Relaxed structures from a DFT study of interstitial O near the interface of amorphous Al2O3 on amorphous InGaZnO4

They can include metastable forms and reference structures, such as a clean host or a free molecule. Learned potentials proposed many of the starting structures, and made any amorphous part.

A periodic cell (Al104Ga40In40O317Zn40, charge +2), relaxed in HSE06:
541
Lattice="11 11 0 -11 11 0 0 0 25.6374" pbc="T T T"
O -3.424 9.468 0.218
O 7.576 9.469 0.222
O 0.261 9.912 0.227
O 0.26 20.913 0.234
Ga -2.697 3.76 0.304
Ga -2.699 14.755 0.296
In 2.584 3.962 0.484
In 2.592 14.957 0.486
O -5.304 7.194 0.623
O 5.689 7.197 0.625
Zn -4.083 11.231 0.655
Zn 6.925 11.235 0.664
Zn -7.467 11.558 0.668
Zn 3.546 11.556 0.675
In -7.418 7.527 1.049
In -1.593 9.081 1.04
In -1.594 20.08 1.044
Ga -5.311 5.314 1.058
O -2.02 5.333 1.078
In -0.048 6.14 1.141
In 3.575 7.526 1.062
O 1.39 7.718 1.113
Ga -5.314 16.317 1.055
O -2.007 16.327 1.06
O 1.398 18.717 1.112
O -5.16 14.232 1.161
O 5.848 14.233 1.168
In -0.037 17.14 1.151
O 3.836 5.402 1.292
O 3.838 16.405 1.285
O -1.919 2.689 1.613
Zn -0.01 2.896 1.616
O -7.665 9.827 1.585
O 3.338 9.821 1.587
O -7.946 13.222 1.633
O 3.059 13.221 1.64
O -1.919 13.686 1.605
Zn -0.01 13.891 1.609
O 0.39 0.965 1.726
O 0.393 11.962 1.725
Zn -9.541 9.649 1.82
Zn 1.459 9.654 1.817
O 0.916 4.486 2.181
O 0.919 15.471 2.189
O -5.18 11.295 2.332
O 5.818 11.299 2.333
O -1.344 7.546 2.512
O -2.198 10.582 2.469
O 8.793 10.577 2.474
O -1.354 18.539 2.514
Ga -5.195 13.12 2.555
Ga 5.809 13.121 2.562
O -4.62 5.58 2.847
O -4.616 16.585 2.842
Zn -2.555 5.809 2.929
Zn -2.561 16.809 2.899
O -6.7 7.72 3.053
O 4.294 7.715 3.067
Ga -0.634 11.304 3.078
Ga 10.358 11.302 3.074
Ga -8.163 13.039 3.43
Ga 2.848 13.034 3.438
Zn -2.149 2.868 3.515
O 0.409 9.74 3.487
In -6.734 9.896 3.462
In 4.269 9.895 3.463
Zn -2.15 13.878 3.505
O 0.395 20.73 3.48
O 1.066 6.732 3.704
O 1.051 17.722 3.695
O -3.843 13.082 3.806
O 7.154 13.077 3.825
Ga -0.252 7.99 3.938
O -6.404 13.686 3.865
O 4.602 13.688 3.873
Zn -6.019 15.698 3.94
Ga -0.265 18.983 3.944
Ga 1.347 4.891 3.961
Zn 4.992 15.696 3.963
Ga 1.349 15.882 3.962
In -3.631 10.929 4.104
In 7.372 10.92 4.124
O -8.091 11.373 4.141
O 2.912 11.365 4.141
O -1.704 15.571 4.248
Zn 2.874 18.132 4.222
O -1.686 4.556 4.262
Zn 2.883 7.132 4.26
In -4.981 7.348 4.255
In 6.011 7.348 4.273
O 1.64 3.027 4.367
O -4.983 9.408 4.426
O 6.017 9.404 4.421
O 1.662 14.019 4.395
O -0.888 1.466 4.476
O -0.877 12.476 4.482
O 3.209 5.198 4.56
O 3.209 16.203 4.556
O -3.104 6.909 4.978
Zn -9.401 10.194 5.006
Zn 1.609 10.189 5.026
O -3.113 17.941 5.005
O -8.044 8.84 5.095
O 2.968 8.843 5.125
O -2.26 10.088 5.469
O 8.739 10.09 5.499
Ga -5.303 13.436 5.478
Ga 5.716 13.424 5.48
O -4.852 15.245 5.507
O 6.165 15.233 5.526
Zn 0.123 2.986 5.665
O -0.374 8.145 5.732
Zn 0.137 13.986 5.685
O -0.382 19.132 5.74
O 0.856 4.941 5.889
In -2.747 5.021 5.945
O -4.405 11.927 5.928
O 6.571 11.895 5.937
O 0.848 15.929 5.878
In -2.778 16.048 5.918
O -5.936 6.856 6.092
O 5.054 6.866 6.117
In 2.782 4.064 6.364
In -1.215 11.54 6.449
In 2.792 15.071 6.36
In -2.357 8.241 6.518
In 9.768 11.56 6.471
O -6.869 13.351 6.566
O 4.141 13.354 6.571
In -2.354 19.256 6.564
Zn 0.282 6.582 6.712
O -10.175 10.76 6.706
O 0.843 10.774 6.731
Zn 0.261 17.555 6.703
In -7.136 8.301 6.887
In 3.873 8.327 6.921
O -1.262 2.615 7.032
Zn -8.269 11.958 7.063
Zn 2.73 11.98 7.107
O -1.239 13.604 7.063
O 1.496 2.56 7.181
O -6.845 10.4 7.248
O 1.501 13.605 7.24
Zn -5.357 5.405 7.327
O 4.155 10.424 7.301
Zn -5.387 16.404 7.343
O -1.614 6.341 7.355
O -1.63 17.319 7.364
O 1.728 7.744 7.626
In -4.639 10.817 7.611
O 1.733 18.709 7.579
In 6.377 10.842 7.664
O -3.58 15.424 7.742
O -3.558 4.443 7.776
O -3.923 8.838 7.779
O 7.057 8.841 7.812
Ga 0.815 20.319 7.878
O 3.981 4.517 8.012
Ga 0.847 9.366 7.951
O 3.991 15.529 8.006
O -2.553 11.424 8.102
O 8.445 11.435 8.144
In -2.957 13.538 8.409
In 8.106 13.575 8.504
Ga -6.609 13.726 8.531
Ga 4.442 13.738 8.508
O -4.947 12.882 8.617
O -0.862 20.062 8.627
O -0.838 9.106 8.685
O 6.096 12.903 8.654
In 0.251 3.035 8.804
In 0.193 14.02 8.825
Zn -2.434 5.538 8.996
O -6.803 8.33 8.991
O 4.199 8.342 9.018
Zn -2.526 16.538 8.977
Ga -7.123 10.232 9.128
O -7.667 12.166 9.085
O 3.337 12.231 9.097
O -5.035 6.162 9.216
Ga 3.891 10.247 9.18
O 5.945 6.106 9.259
O -9.023 9.78 9.318
O 2.002 9.823 9.386
O -0.027 1.112 9.55
O 0.002 12.084 9.546
Zn 2.285 18.656 9.533
O -1.547 3.818 9.629
Zn 2.266 7.601 9.575
In 6.283 8.148 9.62
In -4.685 8.18 9.61
O -5.315 10.368 9.739
O -1.657 14.774 9.666
O 5.686 10.398 9.806
In -1.616 10.908 9.921
O 1.676 3.895 10.02
In 9.379 10.935 9.973
Zn -9.324 11.526 10.123
Ga -1.002 18.907 10.116
O -2.652 7.087 10.226
Ga -0.988 7.927 10.165
Zn 1.71 11.587 10.171
O 1.525 14.877 10.196
O -2.658 18.057 10.219
Ga 4.694 5.285 10.324
O 4.561 14.5 10.336
Ga 4.773 16.344 10.301
O 0.506 6.942 10.416
O -6.482 14.423 10.361
O 0.528 17.961 10.373
Zn -4.957 12.201 10.501
Zn 6.163 12.253 10.55
O -2.995 12.426 10.52
O 8.109 12.516 10.578
O 3.24 17.431 10.728
O 3.235 6.428 10.752
Ga 2.953 14.091 11.137
Ga 2.868 3.017 11.198
O -1.222 9.405 11.324
O -1.253 20.367 11.282
In 1.188 5.314 11.603
In -2.232 13.94 11.614
In 1.408 16.505 11.6
In -1.788 2.846 11.73
O -8.806 12.398 11.719
O 2.563 12.397 11.714
O -7.628 9.332 11.873
O 3.401 9.34 11.905
O 5.453 5.906 12.001
O -5.536 5.951 11.987
Zn -3.395 6.288 11.967
Ga -6.742 7.538 11.973
Ga 4.244 7.496 11.977
O -5.095 8.512 11.962
O 5.913 8.458 11.95
Zn -3.509 17.348 11.956
O -5.769 12.204 12.229
O -0.038 3.678 12.264
O 5.325 12.202 12.254
O 0.018 12.79 12.253
O -2.871 4.524 12.392
Zn -6.032 10.324 12.443
Zn 5.042 10.314 12.371
O -0.266 14.177 12.416
O 2.846 4.263 12.516
O -2.839 15.636 12.495
O 2.839 15.235 12.564
O -1.096 12.09 12.691
O -0.866 1.07 12.784
Ga 0.955 1.236 13.063
Ga -1.183 8.942 13.111
Ga -1.219 19.917 13.068
O -2.684 7.782 13.219
O -2.716 18.753 13.214
Ga -8.756 9.061 13.33
Ga 1.724 12.299 13.283
O 0.521 19.164 13.35
Zn 4.347 4.916 13.443
Ga 2.337 9.026 13.39
Zn 4.412 15.921 13.41
O 3.321 7.301 13.537
O 0.564 8.283 13.48
O 0.374 16.447 13.46
O 3.25 18.265 13.462
O 0.587 5.609 13.639
Ga -5.111 13.024 13.695
Ga 5.984 13.029 13.711
O -3.244 13.176 13.723
Ga -4.305 8.443 13.772
Ga 6.683 8.426 13.79
O 7.82 13.187 13.792
O -9.508 10.689 13.924
O 1.61 10.697 13.996
O -5.129 14.829 14.011
O 5.895 14.836 14.016
Al 0.083 3.981 14.054
Al -3.214 4.064 14.059
O -4.758 10.191 14.092
O 6.235 10.165 14.088
Al -3.277 15.05 14.11
Al 0.048 14.904 14.239
O 1.033 2.512 14.33
O 1.093 13.492 14.404
Al 0.568 17.829 14.533
O 9.505 9.901 14.567
O -1.471 9.998 14.582
Al 0.645 6.949 14.679
O -1.537 3.822 14.84
In 9.321 12.04 14.786
In -1.739 12.106 14.88
O -1.602 14.685 14.91
O -3.514 5.583 15.031
O -7.924 9.162 15.081
O -3.524 16.543 15.088
O -5.255 7.595 15.207
O 3.14 9.168 15.154
Al -7.385 7.453 15.297
O 5.77 7.576 15.253
O 4.147 5.662 15.382
Al 3.668 7.454 15.367
O -5.687 12.446 15.386
O 5.323 12.44 15.383
O 4.149 16.672 15.357
O -0.823 18.154 15.544
O -0.804 7.233 15.617
O 1.932 17.659 15.584
Al -9.063 10.385 15.675
Al -4.839 10.921 15.695
Al 6.184 10.912 15.687
Al -5.144 5.684 15.827
O 1.987 6.739 15.753
Al 2.008 10.358 15.788
O 3.082 3.377 15.855
O 3.091 14.377 15.884
Al -5.161 16.669 15.868
Al -1.156 8.976 16.025
O 0.658 15.251 16.022
Al -1.148 19.912 15.994
Al 1.413 2.495 16.084
O 0.683 4.248 16.092
Al 2.453 5.017 16.113
Al -2.369 6.49 16.082
Al 2.488 16.026 16.09
Al -2.376 17.462 16.113
O -3.197 11.321 16.246
O 7.829 11.289 16.212
Al 1.431 13.509 16.183
O -2.801 8.276 16.343
O -8.762 11.96 16.308
O 2.263 11.977 16.337
O -0.464 1.857 16.437
O 8.224 8.225 16.395
O 0.465 9.643 16.416
Al -6.408 13.741 16.449
Al 4.629 13.747 16.446
O 0.451 20.605 16.39
O -0.453 12.863 16.484
Al -1.157 3.561 16.654
Al -1.226 14.522 16.748
O -5.49 9.725 16.797
O 5.535 9.726 16.808
O -5.241 15.073 16.804
O 5.77 15.096 16.786
Al -4.47 8.222 16.927
Al 6.539 8.209 16.951
O -2.064 5.121 17.194
O 8.09 13.775 17.232
O -2.065 16.106 17.232
O -4.311 6.403 17.341
O -7.096 7.625 17.268
O 3.974 7.623 17.319
O -2.925 13.777 17.294
O -4.307 17.369 17.385
Al -3.689 4.281 17.627
O -8.291 10.117 17.674
O 2.726 10.118 17.679
Al -3.721 15.3 17.668
Al -6.83 9.265 17.845
Al -3.115 12.121 17.828
Al 7.912 12.122 17.772
O 2.526 5.186 17.879
Al 4.201 9.271 17.864
O -6.713 12.894 17.944
O 2.475 16.21 17.85
O 4.304 12.918 17.952
O 1.538 2.555 18.06
Al 0.966 9.555 18.14
O 1.543 13.581 18.084
Al 0.963 20.549 18.109
Al -8.382 12.015 18.15
Al 2.648 12.033 18.184
Al 2.738 6.847 18.361
Al 2.729 17.854 18.372
O -0.675 3.494 18.492
O -0.671 14.49 18.532
O 1.381 7.92 18.581
O -0.791 9.083 18.63
O 6.494 11.515 18.647
O 1.367 18.911 18.579
O -0.793 20.072 18.633
Al -0.109 1.774 18.652
Al 1.154 4.28 18.651
O -4.257 8.483 18.709
O 6.74 8.478 18.726
O -4.53 11.503 18.662
Al -0.104 12.771 18.7
Al 1.152 15.302 18.7
O -10.123 11.19 18.829
O 0.899 11.206 18.845
O -1.664 11.79 18.77
O 9.335 11.791 18.75
O 0.123 5.726 18.905
O 0.108 16.726 18.936
Al -3.789 6.769 19.141
Al -1.536 5.029 19.216
Al -3.794 17.776 19.178
O -3.529 4.726 19.326
O -2.053 6.815 19.314
Al -0.302 7.412 19.297
Al -1.55 16.034 19.26
Al -0.309 18.423 19.319
O -3.528 15.716 19.367
O -2.061 17.812 19.354
Al -5.907 12.474 19.494
Al 5.134 12.485 19.488
O -6.459 9.309 19.624
O 4.549 9.327 19.638
Al -1.525 10.285 19.692
Al 9.481 10.296 19.677
Al -4.631 9.938 19.806
Al 6.382 9.951 19.807
O -7.674 11.838 19.892
O 3.35 11.852 19.897
O 3.467 6.722 19.967
O 3.475 17.708 19.96
O -5.042 6.369 20.338
O 0.454 1.908 20.444
O 1.878 4.229 20.354
O 5.948 6.367 20.36
O 1.899 15.232 20.369
O -3.019 10.168 20.519
O 7.991 10.165 20.517
O 0.469 12.912 20.47
O -5.027 13.776 20.458
O 5.996 13.785 20.46
Al -6.144 7.741 20.746
Al -10.027 11.192 20.724
Al 0.979 11.191 20.748
Al 4.85 7.745 20.757
O -8.961 9.733 20.847
O 2.05 9.741 20.846
Al -4.859 15.601 20.808
Al 6.162 15.607 20.79
O -1.232 4.697 20.946
O -5.445 11.322 20.89
O 5.576 11.334 20.887
O 0.1 7.459 21.02
Al -7.262 10.417 20.961
Al 3.753 10.43 20.966
O -1.226 15.683 20.977
O 0.098 18.454 21.04
Al 2.949 5.458 21.072
O -0.563 10.392 21.11
Al 2.964 16.466 21.093
O -0.565 21.387 21.104
O -4.793 8.763 21.445
Al 1.296 2.986 21.484
O 6.208 8.767 21.453
Al 1.317 13.992 21.506
O 4.377 4.555 21.644
O 4.39 15.555 21.647
Al 0.06 5.764 21.818
Al 1.654 8.16 21.781
Al -4.41 12.641 21.82
Al 6.61 12.647 21.823
Al 0.065 16.764 21.846
Al 1.649 19.167 21.788
O -7.379 8.27 21.991
O 3.615 8.272 22.001
Al -3.417 9.607 22.145
Al 7.592 9.609 22.143
O 1.831 6.277 22.16
O -2.751 13.335 22.25
O 1.84 17.287 22.17
O -3.812 4.849 22.302
O 8.267 13.341 22.254
O -3.824 15.846 22.313
Al -2.129 4.193 22.395
Al -2.148 15.185 22.408
O -10.001 11.471 22.532
O 1.007 11.463 22.55
O -8.312 13.449 22.506
O 2.705 13.441 22.511
O 0.44 3.975 22.636
O 0.475 14.991 22.652
O -7.147 10.922 22.762
O 3.867 10.927 22.762
Al -0.398 10.239 22.89
Al 4.158 14.349 22.92
Al -6.859 14.351 22.918
Al -0.396 21.247 22.882
O -1.944 9.071 22.99
O 9.06 9.072 22.995
O -4.014 11.098 23.007
O 6.996 11.1 23.007
O -1.212 5.928 23.091
O -5.402 13.369 23.128
O 5.614 13.372 23.131
O -1.211 16.926 23.112
O 0.76 8.853 23.275
Al -8.537 11.849 23.308
Al 2.475 11.844 23.32
O 0.763 19.863 23.28
O -5.964 6.465 23.565
O 5.032 6.466 23.571
Al -6.848 7.93 23.621
Al 4.15 7.932 23.629
Al -4.422 5.763 23.701
Al -5.658 10.846 23.73
Al 5.356 10.849 23.733
Al -4.426 16.769 23.708
Al -1.715 7.455 23.756
Al -1.715 18.459 23.765
Al -2.307 12.716 23.866
Al 8.704 12.728 23.872
O -1.688 3.543 24.202
O -3.416 7.164 24.178
O -5.628 9.138 24.231
O 5.37 9.141 24.237
O -1.013 11.527 24.18
O 9.993 11.533 24.183
O -1.687 14.532 24.191
O -3.418 18.168 24.184
Al 0.098 3.93 24.327
Al 0.097 14.932 24.334
O -6.935 14.48 24.68
O 4.072 14.476 24.681
O 2.833 8.06 24.759
O 2.835 19.062 24.752
Al 1.044 8.396 25.008
O -8.868 11.532 24.963
O 2.141 11.531 24.974
Al -5.289 13.643 25.02
Al 5.723 13.645 25.023
Al 1.044 19.402 25.01
O -4.307 4.619 25.094
O -4.306 15.623 25.098
O 1.002 5.131 25.215
O -0.731 7.662 25.221
Al -4.438 8.223 25.177
Al 6.559 8.227 25.183
O -5.81 11.812 25.226
O 5.197 11.814 25.227
O -3.502 12.959 25.174
O 7.506 12.959 25.18
O 1.005 16.125 25.228
O -0.727 18.664 25.228
O 0.571 2.571 25.333
O 0.567 13.565 25.328
Al 0.429 0.746 25.495
Al 0.432 11.743 25.494
